Relaxed surfaces of MoN (P63mc)

Miller indices refer to the conventional cell with roughly a = 5.7 Å, c = 5.6 Å. A slab's termination, or an adsorbate's site, needn't be the most stable one. Unless it was free, the lattice is the bulk crystal's, which may come from another functional.

A (10-10) slab with H2O added as an adsorbate (H2Mo32N32O), relaxed in r2SCAN with the first 32 atoms held:
67
Lattice="5.6376 5.7369 0 -5.6376 5.7369 0 0 0 23.6896" pbc="T T F"
N -2.787 4.302 6.249
N 2.85 4.302 6.249
N -2.787 7.172 6.249
N 2.85 7.172 6.249
Mo 1.527 2.868 7.024
Mo -4.157 5.737 7.037
Mo -1.503 5.737 6.97
Mo 1.481 5.737 7.037
Mo 4.135 5.737 6.97
Mo 1.527 8.605 7.024
Mo -1.453 2.868 7.062
Mo -1.453 8.605 7.062
N 0.02 1.437 7.509
N 0.02 4.3 7.509
N 0.02 7.174 7.509
N 0.02 10.037 7.509
N 2.766 2.868 8.614
N -2.714 5.737 8.589
N 2.924 5.737 8.589
N 2.766 8.605 8.614
Mo -4.234 4.425 9.281
Mo 1.404 4.425 9.281
Mo -4.234 7.049 9.281
Mo 1.404 7.049 9.281
Mo -1.415 1.556 9.422
Mo -1.415 4.181 9.422
Mo -1.415 7.293 9.422
Mo -1.415 9.917 9.422
N 0.137 2.868 10.179
N -0.041 5.737 10.181
N 5.596 5.737 10.181
N 0.137 8.605 10.179
N -2.832 4.314 11.034
N 2.815 4.304 11.035
N -2.835 7.159 11.03
N 2.803 7.16 11.028
Mo -1.411 2.855 11.878
Mo 1.449 2.873 11.933
Mo -4.2 5.737 11.918
Mo -1.415 5.74 11.916
Mo 1.439 5.734 11.914
Mo 4.223 5.746 11.915
Mo -1.413 8.59 11.885
Mo 1.451 8.603 11.936
N 0.014 1.443 12.629
N 0.007 4.295 12.6
N 0.019 7.164 12.626
N 0.011 10.032 12.603
N -2.748 2.866 13.719
N -2.844 5.733 13.67
N 2.786 5.74 13.7
N -2.751 8.61 13.672
Mo -1.316 1.35 14.208
Mo 1.355 1.496 14.171
Mo 1.359 4.232 14.174
Mo -1.303 4.387 14.192
Mo -1.31 7.109 14.186
Mo 1.357 7.241 14.184
Mo 1.356 9.971 14.175
Mo -1.313 10.129 14.201
N -0.001 2.875 14.972
N -5.586 5.732 14.977
N 0.037 5.728 14.975
N -0.01 8.612 14.975
O -2.799 7.192 16.08
H -2.725 7.998 16.614
H -2.872 6.428 16.672

A (10-10) slab with H2O added as an adsorbate (H2Mo32N32O), relaxed in r2SCAN with the first 32 atoms held:
67
Lattice="5.6376 5.7369 0 -5.6376 5.7369 0 0 0 23.6896" pbc="T T F"
N -0.024 2.868 6.234
N -5.613 5.737 6.234
N 0.025 5.737 6.234
N -0.024 8.605 6.234
Mo 1.35 1.553 7.016
Mo 1.35 4.184 7.016
Mo -1.349 4.456 6.995
Mo 4.289 4.456 6.995
Mo -1.349 7.018 6.995
Mo 4.289 7.018 6.995
Mo 1.35 7.29 7.016
Mo 1.35 9.921 7.016
N -2.736 2.868 7.613
N -2.891 5.737 7.603
N 2.747 5.737 7.603
N -2.736 8.605 7.613
N -0.015 1.439 8.581
N -0.015 4.298 8.581
N -0.015 7.176 8.581
N -0.015 10.035 8.581
Mo 1.404 2.868 9.213
Mo 1.404 8.605 9.213
Mo -4.196 5.737 9.354
Mo -1.378 5.737 9.354
Mo 1.441 5.737 9.354
Mo 4.26 5.737 9.354
Mo -1.415 2.868 9.495
Mo -1.415 8.605 9.495
N -2.86 4.304 10.181
N 2.777 4.304 10.181
N -2.86 7.169 10.181
N 2.777 7.169 10.181
N 0.089 2.864 11.037
N -0.042 5.737 11.031
N 5.592 5.737 11.032
N 0.088 8.608 11.038
Mo -1.395 1.473 11.902
Mo -4.253 4.343 11.927
Mo -1.398 4.27 11.897
Mo 1.384 4.346 11.926
Mo -4.252 7.131 11.928
Mo 1.383 7.128 11.926
Mo -1.399 7.203 11.897
Mo -1.395 10.001 11.902
N 2.779 2.868 12.588
N -2.79 5.735 12.626
N 2.844 5.738 12.622
N 2.778 8.605 12.588
N -0.006 1.443 13.68
N -0.011 4.311 13.746
N -0.003 7.168 13.744
N -0.012 10.033 13.682
Mo -1.491 2.861 14.179
Mo 1.483 2.876 14.186
Mo -4.166 5.733 14.169
Mo -1.507 5.747 14.223
Mo 1.476 5.733 14.177
Mo 4.137 5.746 14.199
Mo -1.492 8.601 14.179
Mo 1.485 8.612 14.185
N -2.828 4.301 14.969
N 2.826 4.298 14.968
N -2.834 7.175 14.97
N 2.822 7.179 14.969
O -5.617 5.75 16.078
H 0.07 0.814 16.623
H 0.052 10.709 16.656
